Relaxed structures: R-3m Bi2Te3(0001) on Pmc21 AlGaN2(100) [wurtzite (11-20)]

5 cells of Bi2Te3(0001) on 3 of AlGaN2(100), with [10-10] along [01-1]; the film is strained by +3.5% and −4.1% in the plane and +0.6% along its normal. The learned potential PET-MAD placed the film on the substrate, for up to three pairs of terminations. DFT then relaxed up to 6 Å on each side of the interface, with the rest of the substrate held and the rest of the film rigid, and the same atoms of each slab alone.

The strained slab of R-3m Bi2Te3(0001) alone (30 Bi and 45 Te atoms), relaxed in r2SCAN+rVV10:
75
Lattice="5.0877 5.4351 0 -10.1755 5.4351 0 0 0 43.2" pbc="T T F"
Te -0.395 2.576 7.239
Te -7.518 4.75 7.239
Te -3.448 5.837 7.239
Te 0.622 6.924 7.239
Te -6.501 9.098 7.239
Bi -5.126 3.967 8.951
Bi -1.056 5.054 8.951
Bi 3.014 6.141 8.951
Bi -8.179 7.228 8.951
Bi -4.109 8.315 8.951
Te -2.732 3.162 11.019
Te 1.338 4.249 11.019
Te -9.855 5.336 11.019
Te -5.785 6.423 11.019
Te -1.715 7.51 11.019
Bi -0.334 2.331 13.058
Bi -7.457 4.505 13.058
Bi -3.386 5.592 13.058
Bi 0.684 6.679 13.058
Bi -6.439 8.854 13.058
Te -5.07 3.745 14.784
Te -0.999 4.832 14.784
Te 3.071 5.92 14.784
Te -8.122 7.006 14.784
Te -4.052 8.094 14.784
Te -2.742 3.162 17.829
Te 1.328 4.249 17.829
Te -9.865 5.336 17.829
Te -5.795 6.423 17.829
Te -1.725 7.51 17.829
Bi -0.358 2.396 19.552
Bi -7.481 4.571 19.552
Bi -3.411 5.657 19.552
Bi 0.66 6.745 19.552
Bi -6.463 8.918 19.552
Te -5.092 3.816 21.599
Te -1.022 4.903 21.599
Te 3.048 5.99 21.599
Te -8.145 7.077 21.599
Te -4.075 8.164 21.599
Bi -2.708 3.056 23.645
Bi 1.362 4.143 23.645
Bi -5.761 6.317 23.645
Bi -1.69 7.404 23.645
Bi -4.743 10.665 23.645
Te -0.321 2.296 25.371
Te -7.444 4.47 25.371
Te -3.374 5.557 25.371
Te 0.697 6.644 25.371
Te -6.426 8.818 25.371
Te -5.116 3.886 28.416
Te -1.046 4.974 28.416
Te 3.024 6.061 28.416
Te -8.169 7.147 28.416
Te -4.099 8.235 28.416
Bi -2.732 3.121 30.139
Bi 1.338 4.208 30.139
Bi -9.855 5.295 30.139
Bi -5.785 6.382 30.139
Bi -1.715 7.469 30.139
Te -0.335 2.306 32.179
Te -7.458 4.48 32.179
Te -3.388 5.567 32.179
Te 0.683 6.654 32.179
Te -6.44 8.828 32.179
Bi -5.064 3.671 34.246
Bi -0.993 4.758 34.246
Bi 3.077 5.845 34.246
Bi -8.116 6.932 34.246
Bi -4.046 8.019 34.246
Te -2.672 2.885 35.961
Te 1.399 3.972 35.961
Te -5.724 6.146 35.961
Te -1.654 7.233 35.961
Te -4.707 10.494 35.961

The interface (36 Al, 30 Bi, 36 Ga, 72 N and 45 Te atoms), relaxed in r2SCAN+rVV10:
219
Lattice="5.0877 5.4351 0 -10.1755 5.4351 0 0 0 64" pbc="T T F"
N -1.853 1.844 7.718
N -4.398 3.591 7.719
N 0.689 3.591 7.719
N -6.941 7.279 7.718
N -1.854 7.279 7.718
N -4.398 9.027 7.719
Al -0.094 1.993 7.93
Al -2.639 3.441 7.934
Al 2.449 3.441 7.934
Al -5.182 7.428 7.93
Al -0.094 7.428 7.93
Al -2.639 8.876 7.934
Ga -5.078 4.534 9.236
Ga 0.01 4.534 9.236
Ga -7.622 6.335 9.235
Ga -2.534 6.335 9.235
Ga 2.554 6.335 9.235
Ga -5.078 9.969 9.236
N 0.597 0.937 9.287
N -7.035 4.497 9.288
N -1.947 4.497 9.288
N 3.14 4.497 9.288
N -4.49 6.372 9.287
N 0.597 6.372 9.287
N -1.893 1.841 10.853
Al 0.003 1.819 10.877
N -4.438 3.593 10.853
Al -2.542 3.615 10.878
N 0.65 3.593 10.853
Al 2.546 3.615 10.878
N -6.981 7.277 10.853
Al -5.085 7.254 10.877
N -1.893 7.277 10.853
Al 0.003 7.254 10.877
N -4.438 9.028 10.853
Al -2.542 9.05 10.878
N 0.588 0.94 12.43
N -7.043 4.494 12.431
Ga -5.084 4.521 12.427
N -1.956 4.494 12.431
Ga 0.004 4.521 12.427
N 3.132 4.494 12.431
Ga -7.629 6.348 12.427
Ga -2.541 6.348 12.427
Ga 2.547 6.348 12.427
N -4.5 6.375 12.43
N 0.588 6.375 12.43
Ga -5.084 9.956 12.427
Al 0 1.816 13.995
N -1.889 1.854 13.995
N -4.433 3.581 13.995
Al -2.544 3.619 13.995
N 0.655 3.581 13.995
Al 2.544 3.619 13.995
N -6.977 7.289 13.995
Al -5.088 7.251 13.995
N -1.889 7.289 13.995
Al 0 7.251 13.995
N -4.433 9.017 13.995
Al -2.544 9.054 13.995
N 0.58 0.944 15.566
N -7.051 4.491 15.566
Ga -5.09 4.52 15.566
N -1.963 4.491 15.566
Ga -0.002 4.52 15.566
N 3.124 4.491 15.566
Ga -7.634 6.35 15.566
N -4.507 6.379 15.566
Ga -2.546 6.35 15.566
N 0.58 6.379 15.566
Ga 2.542 6.35 15.566
Ga -5.09 9.955 15.566
Al 0 1.816 17.137
N -1.889 1.854 17.137
N -4.433 3.581 17.137
Al -2.544 3.619 17.137
N 0.655 3.581 17.137
Al 2.544 3.619 17.137
N -6.977 7.289 17.137
Al -5.088 7.251 17.137
N -1.889 7.289 17.137
Al 0 7.251 17.137
N -4.433 9.017 17.137
Al -2.544 9.054 17.137
N 0.58 0.944 18.708
N -7.051 4.491 18.708
Ga -5.09 4.52 18.708
N -1.963 4.491 18.708
Ga -0.002 4.52 18.708
N 3.124 4.491 18.708
Ga -7.634 6.35 18.708
N -4.507 6.379 18.708
Ga -2.546 6.35 18.708
N 0.58 6.379 18.708
Ga 2.542 6.35 18.708
Ga -5.09 9.955 18.708
Al 0 1.819 20.278
N -1.891 1.852 20.276
N -4.436 3.585 20.277
Al -2.545 3.62 20.28
N 0.65 3.588 20.282
Al 2.541 3.616 20.277
N -6.982 7.284 20.281
Al -5.091 7.25 20.278
N -1.892 7.284 20.279
Al -0.001 7.253 20.278
N -4.434 9.018 20.273
Al -2.542 9.052 20.279
N 0.579 0.949 21.842
N -7.05 4.486 21.844
Ga -5.091 4.528 21.841
N -1.962 4.489 21.844
Ga -0.006 4.531 21.848
N 3.123 4.485 21.842
Ga -7.637 6.34 21.848
Ga -2.55 6.345 21.843
Ga 2.541 6.347 21.833
N -4.508 6.383 21.839
N 0.583 6.386 21.842
Ga -5.093 9.96 21.825
Al 0.018 1.837 23.446
N -1.869 1.866 23.423
N -4.42 3.582 23.421
N 0.659 3.593 23.442
Al 2.543 3.593 23.441
Al -5.088 7.248 23.444
N -6.971 7.28 23.435
N -1.88 7.289 23.426
Al 0.004 7.269 23.441
N -4.417 9.001 23.409
Al -2.531 9.043 23.446
Al -2.536 3.623 23.452
Ga -5.184 10.11 24.748
Ga 2.441 6.194 24.772
N 0.641 0.926 24.928
N 3.17 4.496 24.928
Ga -5.17 4.628 24.85
Ga -0.088 4.661 24.872
Ga -7.689 6.217 24.886
Ga -2.643 6.243 24.852
N -4.486 6.352 24.939
N 0.629 6.39 24.94
N -7.008 4.476 24.961
N -1.93 4.528 24.95
Te -3.724 3.487 27.433
Te -2.662 7.843 27.465
Te -6.77 6.887 27.592
Te 0.385 4.495 27.713
Te 4.393 5.721 27.731
Bi -4.289 5.944 29.16
Bi -0.325 7.153 29.214
Bi -8.413 4.974 29.316
Bi -1.352 2.729 29.394
Bi 2.795 3.844 29.416
Te 1.008 1.854 31.331
Te -6.064 4.056 31.323
Te -2.037 5.187 31.342
Te -5.02 8.399 31.343
Te 2.017 6.236 31.4
Bi -3.692 3.225 33.401
Bi 0.379 4.312 33.401
Bi 4.449 5.399 33.401
Bi -6.744 6.486 33.401
Bi -2.674 7.573 33.401
Te -1.304 2.466 35.128
Te 2.766 3.553 35.128
Te -8.427 4.639 35.128
Te -4.357 5.726 35.128
Te -0.287 6.814 35.128
Te 1.023 1.882 38.172
Te -6.1 4.056 38.172
Te -2.03 5.143 38.172
Te 2.041 6.23 38.172
Te -5.082 8.404 38.172
Bi -3.716 3.29 39.895
Bi 0.354 4.378 39.895
Bi 4.425 5.465 39.895
Bi -6.768 6.551 39.895
Bi -2.698 7.638 39.895
Te -1.327 2.536 41.942
Te 2.743 3.623 41.942
Te -8.45 4.71 41.942
Te -4.38 5.797 41.942
Te -0.31 6.884 41.942
Bi 1.057 1.776 43.989
Bi -6.066 3.95 43.989
Bi -1.996 5.037 43.989
Bi 2.075 6.124 43.989
Bi -5.048 8.298 43.989
Te -3.679 3.19 45.715
Te 0.391 4.277 45.715
Te 4.462 5.364 45.715
Te -6.731 6.451 45.715
Te -2.661 7.538 45.715
Te -1.351 2.606 48.76
Te 2.719 3.693 48.76
Te -8.474 4.78 48.76
Te -4.404 5.867 48.76
Te -0.334 6.955 48.76
Bi 1.033 1.841 50.483
Bi -6.09 4.015 50.483
Bi -2.02 5.102 50.483
Bi 2.05 6.189 50.483
Bi -5.072 8.363 50.483
Te -3.693 3.2 52.522
Te 0.378 4.287 52.522
Te 4.448 5.374 52.522
Te -6.745 6.461 52.522
Te -2.675 7.548 52.522
Bi -1.299 2.391 54.59
Bi 2.772 3.478 54.59
Bi -8.421 4.565 54.59
Bi -4.351 5.652 54.59
Bi -0.281 6.739 54.59
Te 1.093 1.605 56.304
Te -6.029 3.779 56.304
Te -1.959 4.866 56.304
Te 2.111 5.953 56.304
Te -5.012 8.127 56.304
